Relaxed structures: Im-3m Fe(110) on I4/mcm Co2B(211)

9 cells of Fe(110) on 2 of Co2B(211), with [1-10] along [1-1-1]; the film is strained by +2.7% and −1.4% in the plane and −0.7% along its normal. The learned potential PET-MAD placed the film on the substrate, for up to three pairs of terminations. DFT then relaxed up to 6 Å on each side of the interface, with the rest of the substrate held and the rest of the film rigid, and the same atoms of each slab alone.

The interface (24 B, 48 Co and 54 Fe atoms), relaxed in r2SCAN+rVV10:
126
Lattice="4.0712 0 0 -1.5074 12.8974 0 0 0 35.84" pbc="T T F"
B 0.905 3.121 6.678
B 0.151 9.569 6.678
Co 3.047 6.096 6.837
Co 2.294 12.545 6.837
Co 1.835 1.29 7.176
Co 2.941 3.426 7.156
Co 1.081 7.739 7.176
Co 2.187 9.875 7.156
Co 0.974 5.068 7.495
Co 0.221 11.517 7.495
B 3.87 1.595 7.654
B 3.117 8.044 7.654
B 2.765 0.07 8.63
B 2.011 6.518 8.63
Co 0.836 3.045 8.789
Co 0.082 9.494 8.789
Co 0.729 0.375 9.107
Co 2.941 4.687 9.128
Co -0.025 6.824 9.107
Co 2.187 11.136 9.128
Co 2.834 2.017 9.446
Co 2.08 8.466 9.446
B 0.905 4.993 9.605
B 0.151 11.441 9.605
B -0.201 3.467 10.581
B -0.955 9.916 10.581
Co 1.942 6.443 10.74
Co 1.188 12.892 10.74
Co 0.729 1.636 11.079
Co 1.835 3.773 11.058
Co -0.025 8.085 11.079
Co 1.081 10.221 11.058
Co -0.131 5.415 11.398
Co -0.885 11.864 11.398
B 2.765 1.942 11.557
B 2.011 8.39 11.557
B 1.659 0.416 12.532
B 0.905 6.865 12.532
Co -0.266 3.396 12.706
Co -1.03 9.835 12.681
Co 3.698 0.725 12.995
Co 2.938 7.15 13.005
Co 1.094 11.485 13.011
Co 1.815 5.027 13.053
Co 1.735 2.374 13.344
Co 0.967 8.803 13.325
B -0.939 11.807 13.48
B -0.233 5.318 13.553
B 2.769 3.805 14.534
B 1.994 10.248 14.48
Co 1.609 0.352 14.639
Co 0.791 6.793 14.666
Co -0.04 10.576 14.905
Co 3.728 1.968 14.951
Co 0.727 4.117 15.002
Co 2.925 8.415 14.952
Co 2.086 12.217 15.249
B 1.763 2.342 15.419
Co 2.782 5.759 15.35
B 0.908 8.805 15.383
B 0.58 0.686 16.448
B -0.275 7.213 16.517
Co 1.908 10.246 16.629
Co 2.717 3.803 16.85
Co 2.645 1.072 16.918
Co 1.719 7.67 16.901
Co 0.064 11.812 16.887
Co 0.702 5.356 17.047
Co 0.656 2.609 17.137
Co -0.217 9.223 17.102
B 2.2 12.208 17.307
B 2.731 6.01 17.396
Fe 0.659 0.754 18.775
Fe 1.226 9.341 18.947
Fe -0.875 10.818 18.912
Fe 2.787 2.28 18.96
Fe -0.867 7.882 18.958
Fe 1.134 12.243 19.04
Fe 0.85 3.737 19.069
Fe 2.955 5.024 19.09
Fe 1.078 6.497 19.054
Fe -0.828 12.253 20.948
Fe 2.775 0.79 20.972
Fe 0.795 2.179 20.959
Fe 2.904 3.63 21.032
Fe 3.051 6.517 21.027
Fe 1.074 7.952 21.005
Fe -0.91 9.381 20.96
Fe 1.162 10.796 20.988
Fe 0.94 5.09 21.07
Fe 0.751 0.765 22.987
Fe 2.845 2.187 23.003
Fe 0.869 3.62 23.009
Fe 2.968 5.076 23.024
Fe 0.995 6.524 23.021
Fe 3.09 7.96 23.001
Fe 1.11 9.385 23.001
Fe -0.871 10.812 22.983
Fe 1.221 12.242 22.985
Fe 2.789 0.775 25.009
Fe 0.812 2.208 25.009
Fe 2.906 3.641 25.009
Fe 0.929 5.074 25.009
Fe 3.023 6.507 25.009
Fe 1.047 7.94 25.009
Fe -0.93 9.373 25.009
Fe 1.164 10.806 25.009
Fe -0.813 12.239 25.009
Fe 0.753 0.775 27.014
Fe 2.847 2.208 27.014
Fe 0.871 3.641 27.014
Fe 2.965 5.074 27.014
Fe 0.988 6.507 27.014
Fe 3.082 7.94 27.014
Fe 1.105 9.373 27.014
Fe -0.872 10.806 27.014
Fe 1.223 12.239 27.014
Fe 2.789 0.775 29.019
Fe 0.812 2.208 29.019
Fe 2.906 3.641 29.019
Fe 0.929 5.074 29.019
Fe 3.023 6.507 29.019
Fe 1.047 7.94 29.019
Fe -0.93 9.373 29.019
Fe 1.164 10.806 29.019
Fe -0.813 12.239 29.019

The slab of I4/mcm Co2B(211) alone (24 B and 48 Co atoms), relaxed in r2SCAN+rVV10:
72
Lattice="4.0712 0 0 -1.5074 12.8974 0 0 0 24" pbc="T T F"
B 0.905 3.121 6.634
B 0.151 9.569 6.634
Co 3.047 6.096 6.793
Co 2.294 12.545 6.793
Co 1.835 1.29 7.132
Co 2.941 3.426 7.111
Co 1.081 7.739 7.132
Co 2.187 9.875 7.111
Co 0.974 5.068 7.45
Co 0.221 11.517 7.45
B 3.87 1.595 7.609
B 3.117 8.044 7.609
B 2.765 0.07 8.585
B 2.011 6.518 8.585
Co 0.836 3.045 8.744
Co 0.082 9.494 8.744
Co 0.729 0.375 9.062
Co 2.941 4.687 9.083
Co -0.025 6.824 9.062
Co 2.187 11.136 9.083
Co 2.834 2.017 9.402
Co 2.08 8.466 9.402
B 0.905 4.993 9.561
B 0.151 11.441 9.561
B -0.201 3.467 10.536
B -0.955 9.916 10.536
Co 1.942 6.443 10.696
Co 1.188 12.892 10.696
Co 0.729 1.636 11.035
Co 1.835 3.773 11.014
Co -0.025 8.085 11.035
Co 1.081 10.221 11.014
Co -0.131 5.415 11.353
Co -0.885 11.864 11.353
B 2.765 1.942 11.512
B 2.011 8.39 11.512
B 1.659 0.416 12.488
B 0.905 6.865 12.488
Co -0.264 3.39 12.655
Co -1.018 9.839 12.655
Co 3.699 0.724 12.959
Co 1.836 5.036 12.98
Co 2.945 7.172 12.959
Co 1.083 11.484 12.98
Co 1.732 2.369 13.293
Co 0.978 8.818 13.293
B -0.187 5.346 13.433
B -0.941 11.794 13.433
B 2.757 3.792 14.458
B 2.004 10.241 14.457
Co 1.573 0.36 14.619
Co 0.819 6.809 14.619
Co 0.726 4.148 14.922
Co -0.028 10.597 14.922
Co 3.753 1.958 14.959
Co 2.999 8.407 14.959
Co 2.831 5.763 15.201
Co 2.077 12.211 15.201
B 1.762 2.374 15.35
B 1.008 8.823 15.35
Co 2.704 3.781 16.601
Co 1.95 10.23 16.601
B 0.467 0.613 16.666
B -0.286 7.061 16.666
Co 2.523 1.096 16.825
Co 1.77 7.545 16.825
Co 0.706 5.308 16.932
Co -0.047 11.757 16.932
Co 0.643 2.669 17.052
Co -0.111 9.118 17.052
B 2.723 5.726 17.209
B 1.97 12.175 17.209

The strained slab of Im-3m Fe(110) alone (54 Fe atoms), relaxed in r2SCAN+rVV10:
54
Lattice="4.0712 0 0 -1.5074 12.8974 0 0 0 23.04" pbc="T T F"
Fe 0.742 0.738 6.518
Fe 2.836 2.171 6.518
Fe 0.859 3.604 6.518
Fe 2.954 5.037 6.518
Fe 0.977 6.47 6.518
Fe 3.071 7.904 6.518
Fe 1.094 9.336 6.518
Fe -0.883 10.77 6.518
Fe 1.211 12.203 6.518
Fe 2.778 0.738 8.503
Fe 0.801 2.171 8.503
Fe 2.895 3.604 8.503
Fe 0.918 5.037 8.503
Fe 3.012 6.47 8.503
Fe 1.035 7.903 8.503
Fe -0.941 9.336 8.503
Fe 1.153 10.77 8.503
Fe -0.824 12.203 8.503
Fe 0.742 0.738 10.514
Fe 2.836 2.171 10.514
Fe 0.859 3.604 10.514
Fe 2.954 5.037 10.514
Fe 0.977 6.47 10.514
Fe 3.071 7.904 10.514
Fe 1.094 9.337 10.514
Fe -0.883 10.77 10.514
Fe 1.212 12.203 10.514
Fe 2.778 0.738 12.522
Fe 0.801 2.171 12.522
Fe 2.895 3.604 12.522
Fe 0.918 5.037 12.522
Fe 3.012 6.47 12.522
Fe 1.035 7.904 12.522
Fe -0.941 9.336 12.522
Fe 1.153 10.77 12.522
Fe -0.824 12.203 12.522
Fe 0.742 0.738 14.527
Fe 2.836 2.171 14.527
Fe 0.859 3.604 14.527
Fe 2.954 5.037 14.527
Fe 0.977 6.47 14.527
Fe 3.071 7.904 14.527
Fe 1.094 9.336 14.527
Fe -0.883 10.77 14.527
Fe 1.211 12.203 14.527
Fe 2.778 0.738 16.532
Fe 0.801 2.171 16.532
Fe 2.895 3.604 16.532
Fe 0.918 5.037 16.532
Fe 3.012 6.47 16.532
Fe 1.035 7.904 16.532
Fe -0.941 9.336 16.532
Fe 1.153 10.77 16.532
Fe -0.824 12.203 16.532
